Relaxed structures from a DFT study of one Ir atom on free-standing monolayer 1H-MoS2 with one S vacancy in the upper face, at 2% biaxial tension

They can include metastable forms and reference structures, such as a clean host or a free molecule. Learned potentials proposed many of the starting structures, and made any amorphous part.

A slab (IrMo27S53, net moment 3 μB), relaxed in r2SCAN+rVV10:
81
Lattice="14.5613 8.407 0 -14.5613 8.407 0 0 0 17" pbc="T T F"
S -0.009 0.006 6.904
S -4.875 2.816 6.92
S -1.642 2.834 6.889
S 1.615 2.837 6.875
S 4.84 2.817 6.91
S -9.736 5.622 6.924
S -6.497 5.616 6.924
S -3.262 5.62 6.916
S -0.016 5.635 6.904
S 3.224 5.631 6.906
S 6.451 5.62 6.911
S 9.675 5.605 6.904
S -11.337 8.427 6.886
S -8.111 8.415 6.917
S -4.879 8.413 6.918
S -1.64 8.42 6.911
S 1.603 8.428 6.911
S 4.837 8.428 6.918
S 8.065 8.424 6.916
S 11.287 8.414 6.889
S -6.496 11.213 6.911
S -3.263 11.209 6.906
S -0.018 11.216 6.91
S 3.219 11.226 6.917
S 6.45 11.228 6.924
S -1.649 13.999 6.875
S 1.596 14.014 6.886
Mo -1.637 0.947 8.404
Mo 1.623 0.985 8.412
Mo -3.249 3.751 8.447
Mo -0.007 3.757 8.429
Mo 3.222 3.761 8.439
Mo 6.453 3.75 8.448
Mo 11.305 6.537 8.429
Mo -11.367 6.564 8.446
Mo -1.638 6.554 8.447
Mo 1.604 6.56 8.444
Mo 8.068 6.55 8.447
Mo 9.689 9.348 8.447
Mo -9.729 9.356 8.447
Mo -0.02 9.352 8.448
Mo -4.878 12.147 8.444
Mo -1.645 12.145 8.439
Mo 1.595 12.156 8.447
Mo -0.04 14.918 8.412
Mo -6.492 3.75 8.461
Mo -4.877 6.549 8.457
Mo -8.116 6.554 8.459
Mo 4.836 6.557 8.45
Mo -3.259 9.349 8.45
Mo -6.496 9.35 8.454
Mo 3.217 9.36 8.454
Mo 6.452 9.358 8.457
Mo 4.829 12.161 8.459
S -4.865 2.81 9.988
S -1.598 2.797 9.961
S 1.594 2.808 9.968
S 4.834 2.821 9.981
S -9.747 5.629 9.989
S -6.496 5.618 9.996
S -3.25 5.615 9.988
S -0.013 5.619 9.974
S 3.217 5.622 9.983
S 6.453 5.618 9.986
S 9.69 5.611 9.974
S -11.385 8.438 9.976
S -8.118 8.423 9.992
S -4.876 8.418 9.991
S -1.638 8.418 9.986
S 1.598 8.422 9.987
S 4.834 8.423 9.991
S 8.075 8.416 9.988
S 11.341 8.395 9.961
S -6.493 11.221 9.987
S -3.259 11.219 9.983
S -0.024 11.219 9.981
S 3.209 11.228 9.992
S 6.449 11.225 9.996
S -1.633 14.031 9.968
S 1.563 14.05 9.976
Ir -0.074 0.044 10.125

A slab (IrMo27S53, net moment 3 μB), relaxed in r2SCAN+rVV10:
81
Lattice="14.5613 8.407 0 -14.5613 8.407 0 0 0 17" pbc="T T F"
S -0.001 0.004 6.93
S -4.859 2.83 6.923
S -1.625 2.841 6.911
S 1.623 2.841 6.911
S 4.856 2.83 6.923
S -9.705 5.622 6.921
S -6.471 5.629 6.926
S -3.239 5.635 6.93
S -0.001 5.633 6.94
S 3.237 5.635 6.929
S 6.469 5.629 6.926
S 9.703 5.622 6.921
S -11.307 8.425 6.884
S -8.084 8.43 6.923
S -4.853 8.43 6.931
S -1.619 8.428 6.937
S 1.616 8.429 6.937
S 4.851 8.431 6.931
S 8.081 8.43 6.923
S 11.305 8.425 6.884
S -6.471 11.231 6.926
S -3.237 11.225 6.93
S -0.001 11.224 6.934
S 3.235 11.226 6.93
S 6.468 11.231 6.926
S -1.616 14.014 6.908
S 1.614 14.014 6.908
Mo 1.663 0.959 8.427
Mo -11.33 6.561 8.448
Mo 11.328 6.561 8.448
Mo 12.897 9.365 8.427
Mo -0.001 14.94 8.442
Mo -6.476 3.76 8.462
Mo -3.243 3.765 8.461
Mo -0.001 3.756 8.464
Mo 3.241 3.765 8.461
Mo 6.474 3.76 8.462
Mo -8.09 6.562 8.46
Mo -4.857 6.563 8.467
Mo -1.623 6.561 8.474
Mo 1.621 6.561 8.474
Mo 4.855 6.563 8.467
Mo 8.088 6.562 8.46
Mo -9.704 9.362 8.453
Mo -6.472 9.364 8.465
Mo -3.238 9.363 8.472
Mo -0.001 9.36 8.475
Mo 3.236 9.363 8.471
Mo 6.47 9.364 8.465
Mo 9.702 9.362 8.453
Mo -4.855 12.164 8.463
Mo -1.622 12.161 8.465
Mo 1.62 12.161 8.465
Mo 4.852 12.164 8.463
S -4.86 2.822 9.994
S -1.62 2.8 9.99
S 1.618 2.8 9.99
S 4.858 2.822 9.994
S -9.714 5.631 9.992
S -6.478 5.627 10
S -3.243 5.625 10.006
S -0.001 5.621 10.005
S 3.241 5.625 10.006
S 6.476 5.627 10
S 9.712 5.631 9.992
S -11.342 8.422 9.985
S -8.094 8.429 9.997
S -4.858 8.43 10.005
S -1.621 8.428 10.011
S 1.619 8.429 10.011
S 4.856 8.43 10.005
S 8.092 8.429 9.997
S 11.34 8.422 9.985
S -6.472 11.233 10.001
S -3.239 11.234 10.005
S -0.001 11.232 10.005
S 3.237 11.234 10.005
S 6.47 11.233 10.001
S -1.61 14.056 9.989
S 1.608 14.057 9.99
Ir -0.002 0.102 10.116

A slab (IrMo27S53, net moment 3 μB), relaxed in r2SCAN+rVV10:
81
Lattice="14.5613 8.407 0 -14.5613 8.407 0 0 0 17" pbc="T T F"
Ir -0.001 14.803 6.365
S -1.788 13.964 7.368
S 1.785 13.964 7.368
S -0.001 0.007 7.468
S -1.649 2.785 7.496
S 1.646 2.785 7.496
S -9.663 5.612 7.533
S -3.24 5.604 7.547
S -0.001 5.597 7.53
S 3.237 5.604 7.547
S 9.662 5.613 7.533
S -11.292 8.437 7.486
S -1.624 8.406 7.542
S 1.621 8.406 7.542
S 11.29 8.437 7.486
S -3.257 11.197 7.537
S -0.001 11.217 7.515
S 3.255 11.197 7.537
S -4.865 2.814 7.551
S 4.863 2.814 7.55
S -6.461 5.61 7.56
S 6.459 5.61 7.56
S -8.077 8.417 7.555
S -4.856 8.406 7.56
S 4.855 8.406 7.56
S 8.075 8.417 7.555
S -6.48 11.212 7.557
S 6.478 11.212 7.556
Mo -0.001 3.69 9.031
Mo -11.308 6.579 9.025
Mo 11.307 6.58 9.025
Mo -12.939 9.301 8.99
Mo 12.937 9.302 8.99
Mo -1.621 12.158 9.038
Mo 1.62 12.157 9.038
Mo -0.001 14.991 9.001
Mo -6.47 3.743 9.096
Mo -3.23 3.727 9.074
Mo 3.228 3.727 9.074
Mo 6.468 3.743 9.096
Mo -8.078 6.548 9.091
Mo -4.846 6.538 9.097
Mo -1.615 6.531 9.075
Mo 1.613 6.531 9.075
Mo 4.844 6.538 9.097
Mo 8.076 6.548 9.091
Mo -6.471 9.348 9.098
Mo -3.236 9.345 9.086
Mo 3.234 9.345 9.086
Mo 6.469 9.347 9.098
Mo -9.71 9.352 9.076
Mo -0.001 9.351 9.062
Mo 9.707 9.352 9.076
Mo -4.857 12.153 9.078
Mo 4.855 12.153 9.078
S -1.586 14.101 10.522
S 1.585 14.101 10.522
S -1.577 2.72 10.565
S 1.575 2.72 10.565
S -4.842 2.803 10.623
S 4.84 2.803 10.623
S -9.726 5.627 10.602
S -6.467 5.611 10.635
S -3.217 5.592 10.621
S -0.001 5.559 10.59
S 3.215 5.591 10.621
S 6.465 5.611 10.635
S 9.724 5.627 10.602
S -11.393 8.408 10.579
S -8.1 8.416 10.628
S -4.846 8.412 10.632
S -1.606 8.409 10.61
S 1.604 8.409 10.61
S 4.844 8.412 10.632
S 8.098 8.416 10.628
S 11.391 8.409 10.579
S -6.466 11.222 10.628
S -3.221 11.234 10.606
S -0.001 11.243 10.578
S 3.22 11.234 10.606
S 6.464 11.222 10.628

A slab (IrMo27S53, net moment 1 μB), relaxed in r2SCAN+rVV10:
81
Lattice="14.5613 8.407 0 -14.5613 8.407 0 0 0 17" pbc="T T F"
Ir 0.02 1.585 6.203
S -1.576 2.811 7.637
S -1.649 13.99 7.646
S 1.659 13.968 7.623
S 1.564 2.753 7.678
S -9.697 5.607 7.697
S -6.476 5.614 7.707
S -3.246 5.624 7.703
S 0.001 5.611 7.711
S 3.24 5.604 7.713
S 6.472 5.604 7.718
S 9.7 5.607 7.707
S -11.335 8.436 7.7
S -8.1 8.418 7.719
S -4.864 8.418 7.713
S -1.624 8.411 7.705
S 1.622 8.404 7.705
S 4.859 8.402 7.713
S 8.088 8.409 7.712
S 11.305 8.416 7.683
S -9.704 11.207 7.726
S -6.478 11.212 7.717
S -3.248 11.206 7.699
S 0 11.2 7.69
S 3.252 11.192 7.692
S 6.475 11.206 7.706
S 9.696 11.212 7.708
S -0.012 0.072 7.827
Mo 0.043 14.885 9.096
Mo -1.667 0.987 9.212
Mo -6.476 3.743 9.241
Mo -0.006 3.735 9.246
Mo 3.238 3.736 9.243
Mo -3.245 3.751 9.227
Mo -11.336 6.547 9.21
Mo -8.093 6.544 9.244
Mo -4.86 6.548 9.245
Mo -1.623 6.544 9.241
Mo 1.619 6.539 9.245
Mo 8.09 6.542 9.249
Mo 11.333 6.551 9.223
Mo -3.239 9.348 9.244
Mo 0.001 9.342 9.235
Mo 3.239 9.34 9.243
Mo 6.474 9.342 9.249
Mo 9.707 9.345 9.245
Mo -4.854 12.147 9.245
Mo -1.62 12.149 9.216
Mo 1.632 12.141 9.211
Mo 4.854 12.142 9.234
Mo 6.471 3.738 9.257
Mo 4.854 6.538 9.252
Mo -12.93 9.323 9.266
Mo -9.72 9.342 9.262
Mo -6.479 9.347 9.255
S 1.592 14.049 10.726
S -1.557 14.064 10.713
S -4.849 2.815 10.773
S -1.612 2.801 10.774
S 1.591 2.776 10.778
S 4.844 2.809 10.792
S -6.477 5.609 10.782
S -3.242 5.605 10.776
S -0.003 5.611 10.778
S 3.233 5.598 10.785
S 6.474 5.609 10.791
S 9.726 5.614 10.772
S -11.365 8.37 10.797
S -8.098 8.405 10.792
S -4.855 8.414 10.786
S -1.617 8.414 10.777
S 1.616 8.412 10.778
S 4.854 8.409 10.785
S 8.095 8.41 10.787
S 11.363 8.408 10.772
S -6.468 11.216 10.791
S -3.224 11.225 10.774
S 0.004 11.225 10.754
S 3.232 11.217 10.77
S 6.469 11.216 10.779
S 4.836 14.016 10.761

A slab (IrMo27S53, net moment 3 μB), relaxed in r2SCAN+rVV10:
81
Lattice="14.5613 8.407 0 -14.5613 8.407 0 0 0 17" pbc="T T F"
S -1.637 2.823 6.876
S 1.62 2.82 6.891
S 4.852 2.802 6.921
S -6.473 5.606 6.913
S -3.246 5.617 6.908
S -0.007 5.621 6.905
S 3.239 5.606 6.918
S 6.474 5.602 6.925
S 9.713 5.608 6.926
S -11.31 8.401 6.891
S -8.087 8.41 6.918
S -4.859 8.414 6.92
S -1.626 8.414 6.913
S 1.618 8.406 6.913
S 4.857 8.399 6.92
S 8.088 8.401 6.919
S 11.314 8.412 6.888
S 14.549 8.4 6.906
S -6.473 11.214 6.925
S -3.242 11.211 6.919
S -0.004 11.202 6.911
S 3.241 11.195 6.908
S 6.474 11.199 6.913
S 9.699 11.21 6.911
S -1.619 13.999 6.888
S 1.626 13.985 6.876
S 4.864 13.998 6.905
Mo 1.616 0.933 8.406
Mo -1.646 0.971 8.413
Mo -3.244 3.747 8.44
Mo -0.015 3.743 8.43
Mo 3.227 3.737 8.449
Mo -8.09 6.536 8.449
Mo -1.626 6.546 8.446
Mo 1.615 6.54 8.449
Mo 11.344 6.55 8.448
Mo -9.711 9.334 8.449
Mo -0.002 9.338 8.449
Mo 9.706 9.342 8.449
Mo -1.618 12.142 8.449
Mo 1.622 12.131 8.44
Mo 4.855 12.133 8.446
Mo 8.086 12.143 8.449
Mo 0.018 14.903 8.413
Mo 3.234 14.93 8.43
Mo 6.47 3.736 8.462
Mo -4.859 6.543 8.452
Mo 4.854 6.535 8.459
Mo 8.093 6.54 8.461
Mo -6.475 9.343 8.459
Mo -3.239 9.346 8.456
Mo 3.236 9.336 8.452
Mo 6.473 9.336 8.456
Mo -4.852 12.146 8.461
S -4.856 2.807 9.982
S -1.617 2.794 9.969
S 1.576 2.783 9.963
S 4.842 2.796 9.989
S -6.476 5.604 9.987
S -3.24 5.607 9.984
S -0.01 5.604 9.976
S 3.227 5.601 9.99
S 6.473 5.604 9.998
S 9.724 5.614 9.991
S -11.363 8.381 9.963
S -8.098 8.402 9.99
S -4.857 8.408 9.993
S -1.62 8.408 9.988
S 1.615 8.404 9.987
S 4.853 8.405 9.993
S 8.095 8.409 9.994
S 11.361 8.424 9.977
S -6.472 11.211 9.998
S -3.232 11.214 9.994
S 0.002 11.205 9.982
S 3.236 11.205 9.984
S 6.471 11.207 9.988
S -1.586 14.035 9.977
S 1.611 14.017 9.969
S 4.849 14.004 9.976
Ir 0.047 0.028 10.124

A slab (IrMo27S53, net moment 3 μB), relaxed in r2SCAN+rVV10:
81
Lattice="14.5613 8.407 0 -14.5613 8.407 0 0 0 17" pbc="T T F"
S -0.484 16.404 6.64
S 1.72 3.413 6.716
S -1.679 2.854 6.898
S -0.024 5.839 7.048
S 11.091 8.335 6.954
Ir 0.557 1.529 7.11
S -3.249 5.642 7.119
S 3.292 5.739 7.149
S 9.66 11.207 7.106
S -1.675 13.87 7.073
S -4.92 13.954 7.131
S 1.638 13.97 7.133
S -6.469 5.6 7.174
S 6.458 5.601 7.18
S -11.239 8.345 7.211
S -8.057 8.387 7.197
S -4.847 8.407 7.187
S 4.846 8.442 7.204
S 8.016 8.389 7.156
S -1.629 8.47 7.181
S 1.629 8.486 7.185
S -9.67 11.189 7.16
S -6.474 11.185 7.184
S -3.257 11.184 7.185
S 0.005 11.211 7.194
S 3.241 11.218 7.207
S 6.464 11.199 7.187
S 4.889 13.975 7.192
Mo 12.785 9.167 8.313
Mo 0.018 3.918 8.428
Mo -0.074 14.92 8.518
Mo -3.229 3.714 8.577
Mo 3.265 3.805 8.6
Mo 9.677 9.318 8.634
Mo -3.267 14.921 8.59
Mo -8.066 6.518 8.732
Mo -4.841 6.526 8.701
Mo 8.077 6.529 8.699
Mo -1.623 6.577 8.671
Mo 1.614 6.603 8.677
Mo 4.867 6.574 8.729
Mo -9.668 9.318 8.734
Mo -6.453 9.328 8.731
Mo -3.244 9.346 8.735
Mo 6.467 9.344 8.733
Mo -0.003 9.367 8.735
Mo -8.087 12.135 8.712
Mo -4.867 12.13 8.713
Mo -1.637 12.125 8.71
Mo 4.871 12.129 8.74
Mo 8.102 12.13 8.696
Mo 1.611 12.159 8.726
Mo 3.269 14.906 8.72
Mo -12.808 9.122 8.784
Mo 3.236 9.369 8.75
S -1.509 2.655 9.9
S 1.587 2.788 10.008
S 11.399 8.388 10.084
S -4.787 2.78 10.172
S 4.816 2.829 10.213
S -3.201 5.533 10.183
S -0.005 5.592 10.159
S 3.221 5.605 10.209
S 9.73 5.619 10.208
S 8.115 8.4 10.233
S -1.611 14.098 10.15
S 1.526 14.109 10.184
S -6.438 5.578 10.25
S 6.479 5.599 10.254
S -8.052 8.393 10.268
S -4.841 8.378 10.266
S -1.623 8.403 10.257
S 1.611 8.419 10.268
S 4.856 8.422 10.286
S -6.476 11.206 10.261
S -3.249 11.222 10.268
S -0.011 11.235 10.27
S 3.229 11.24 10.283
S 6.506 11.205 10.267
S 4.877 13.981 10.271
S -11.186 8.296 10.36

A slab (IrMo27S53, net moment 3 μB), relaxed in r2SCAN+rVV10:
81
Lattice="14.5613 8.407 0 -14.5613 8.407 0 0 0 17" pbc="T T F"
S -2.205 2.578 6.648
S 2.203 2.578 6.648
S -0.002 16.702 6.88
Ir -0.001 2.567 7.012
S -11.152 8.27 6.966
S 11.15 8.27 6.966
S -1.624 13.95 7.045
S 1.622 13.95 7.045
S -3.241 5.646 7.143
S 3.238 5.646 7.144
S -8.024 8.378 7.139
S 8.022 8.378 7.139
S -9.565 11.194 7.112
S 9.563 11.194 7.112
S -4.901 13.961 7.13
S 4.898 13.961 7.13
S -6.468 5.598 7.162
S 6.466 5.598 7.162
S -0.001 5.758 7.194
S -4.842 8.41 7.179
S 4.84 8.41 7.179
S -1.628 8.454 7.187
S 1.626 8.454 7.187
S -6.442 11.187 7.169
S -3.24 11.203 7.162
S -0.001 11.201 7.155
S 3.238 11.203 7.163
S 6.44 11.187 7.169
Mo -12.821 9.25 8.295
Mo 12.819 9.25 8.295
Mo -0.001 14.956 8.497
Mo -3.308 3.705 8.569
Mo 3.306 3.706 8.569
Mo -9.673 9.301 8.624
Mo 9.671 9.302 8.624
Mo -3.237 14.922 8.593
Mo 3.235 14.922 8.593
Mo -8.082 6.527 8.688
Mo -4.853 6.534 8.7
Mo 4.851 6.534 8.701
Mo 8.08 6.527 8.688
Mo -1.629 6.596 8.722
Mo 1.627 6.596 8.722
Mo -6.459 9.328 8.712
Mo 6.457 9.328 8.712
Mo -3.241 9.366 8.722
Mo -0.001 9.375 8.724
Mo 3.239 9.366 8.722
Mo -8.052 12.131 8.697
Mo -4.848 12.135 8.702
Mo 4.846 12.135 8.702
Mo 8.05 12.131 8.697
Mo -1.612 12.159 8.671
Mo 1.609 12.159 8.671
Mo -0.001 3.958 8.761
S -1.621 2.687 9.98
S 1.62 2.687 9.979
S -11.424 8.405 10.062
S 11.421 8.405 10.063
S -1.563 14.119 10.123
S 1.561 14.119 10.123
S -3.242 5.54 10.194
S 3.24 5.54 10.195
S -6.477 5.595 10.236
S 6.475 5.595 10.237
S -8.11 8.394 10.222
S 8.108 8.394 10.222
S -9.716 11.174 10.17
S -3.219 11.249 10.243
S 3.217 11.249 10.243
S 9.714 11.174 10.17
S -0.001 11.259 10.234
S -4.82 14.029 10.199
S 4.818 14.03 10.199
S -4.85 8.395 10.254
S 4.848 8.395 10.254
S -1.635 8.454 10.264
S 1.632 8.454 10.264
S -6.457 11.2 10.251
S 6.455 11.2 10.251
S -0.001 5.784 10.352

A slab (IrMo27S53, net moment 3 μB), relaxed in r2SCAN+rVV10:
81
Lattice="14.5613 8.407 0 -14.5613 8.407 0 0 0 17" pbc="T T F"
S 14.131 8.17 6.678
S 1.655 3.035 6.993
S -11.114 8.34 6.993
S 11.21 8.407 7.044
S -1.686 13.929 7.044
S -1.642 2.815 7.062
S -6.465 5.61 7.149
S -3.244 5.618 7.135
S 9.66 5.589 7.121
S -0.014 5.665 7.123
S -1.628 8.428 7.146
S 1.616 8.427 7.149
S 8.056 8.409 7.144
S -3.261 11.197 7.144
S -0.017 11.207 7.125
S 3.234 11.213 7.134
S 6.475 11.207 7.146
S 9.687 11.214 7.125
S 1.607 14.002 7.061
S 4.889 13.987 7.123
S 4.87 2.823 7.185
S 3.258 5.641 7.168
S 6.46 5.613 7.169
S -8.057 8.425 7.169
S -4.851 8.409 7.161
S 4.847 8.426 7.16
S -6.48 11.212 7.169
Ir 1.406 0.822 7.316
Mo 12.904 9.271 8.492
Mo -0.091 14.964 8.492
Mo -3.237 3.724 8.639
Mo -0.014 3.78 8.616
Mo 11.31 6.541 8.601
Mo 1.597 12.166 8.638
Mo 3.256 14.929 8.616
Mo -6.469 3.738 8.679
Mo 3.278 3.779 8.707
Mo 6.477 3.751 8.716
Mo -8.081 6.537 8.685
Mo -4.848 6.536 8.689
Mo 8.082 6.549 8.687
Mo -1.626 6.558 8.674
Mo 1.61 6.564 8.685
Mo 4.855 6.572 8.707
Mo -6.452 9.343 8.707
Mo -3.239 9.348 8.694
Mo 9.69 9.343 8.656
Mo -9.659 9.373 8.707
Mo -0.007 9.36 8.679
Mo 3.227 9.365 8.689
Mo 6.466 9.352 8.694
Mo -4.859 12.149 8.686
Mo -1.635 12.145 8.656
Mo 4.857 12.144 8.674
Mo 1.401 0.822 9.582
S -1.579 2.696 10.093
S 11.396 8.398 10.126
S -1.601 14.094 10.126
S 1.536 14.116 10.093
S -4.836 2.799 10.2
S -6.467 5.599 10.222
S -3.223 5.577 10.205
S -0.022 5.615 10.197
S 3.235 5.649 10.236
S 6.478 5.631 10.242
S 9.73 5.629 10.196
S -8.062 8.401 10.236
S -4.838 8.399 10.238
S -1.617 8.419 10.222
S 1.606 8.431 10.222
S 4.845 8.442 10.238
S 8.099 8.418 10.221
S -6.455 11.219 10.242
S -3.232 11.23 10.221
S -0.004 11.244 10.199
S 6.472 11.222 10.222
S 3.208 11.251 10.205
S 4.841 14.004 10.197
S 4.868 2.822 10.256
S 1.566 2.981 10.322
S -11.208 8.291 10.321

A slab (IrMo27S53, net moment 3 μB), relaxed in r2SCAN+rVV10:
81
Lattice="14.5613 8.407 0 -14.5613 8.407 0 0 0 17" pbc="T T F"
S 1.502 3.397 6.722
S -10.873 8.019 6.722
S 4.876 2.821 6.984
S -1.698 2.79 7.108
S 6.463 5.636 7.125
S -0.078 5.733 7.142
S 3.241 5.808 7.067
S -7.916 8.319 7.066
S 14.44 8.343 7.142
S 11.253 8.401 7.112
S -6.454 11.195 7.125
S 4.92 13.889 7.14
S -1.664 13.961 7.111
S 1.562 13.957 7.107
Ir 2.54 1.472 7.214
S -6.436 5.555 7.175
S -3.258 5.603 7.183
S 9.682 5.596 7.151
S -4.819 8.386 7.182
S -1.643 8.437 7.195
S 8.064 8.408 7.178
S 1.588 8.471 7.176
S 4.848 8.456 7.182
S -3.252 11.196 7.178
S -0.035 11.204 7.187
S 3.218 11.2 7.183
S 6.48 11.181 7.195
S 9.681 11.19 7.186
Mo 3.178 3.896 8.465
Mo -9.603 9.22 8.464
Mo 6.451 3.73 8.605
Mo -0.061 3.786 8.582
Mo 12.873 9.293 8.618
Mo -0.081 14.918 8.617
Mo 3.243 14.877 8.581
Mo -3.258 3.719 8.703
Mo -8.057 6.502 8.675
Mo -4.856 6.522 8.728
Mo 8.068 6.531 8.691
Mo 11.316 6.539 8.667
Mo -1.657 6.568 8.722
Mo 1.598 6.594 8.676
Mo 4.842 6.569 8.679
Mo -6.457 9.324 8.679
Mo -3.249 9.349 8.735
Mo 6.467 9.335 8.735
Mo 9.686 9.321 8.714
Mo -0.026 9.359 8.735
Mo 3.215 9.357 8.728
Mo -4.876 12.137 8.691
Mo -1.651 12.144 8.714
Mo 1.587 12.142 8.703
Mo 4.855 12.104 8.721
Mo 8.087 12.12 8.734
Mo 1.282 0.747 8.878
S 4.755 2.751 9.991
S 1.553 2.826 10.07
S -11.343 8.348 10.069
S -1.585 2.744 10.162
S -0.018 5.593 10.194
S 3.212 5.596 10.171
S 6.439 5.557 10.193
S 9.697 5.604 10.216
S -8.115 8.399 10.17
S 11.361 8.378 10.222
S -6.534 11.213 10.193
S 4.829 14.011 10.193
S -1.63 14.066 10.221
S 1.579 14.079 10.161
S -6.481 5.592 10.258
S -3.243 5.581 10.262
S -4.874 8.405 10.256
S -1.639 8.418 10.278
S 1.597 8.414 10.259
S 4.837 8.399 10.256
S 8.081 8.373 10.258
S -3.274 11.228 10.258
S -0.027 11.233 10.26
S 3.207 11.224 10.261
S 6.466 11.195 10.278
S 9.709 11.183 10.26
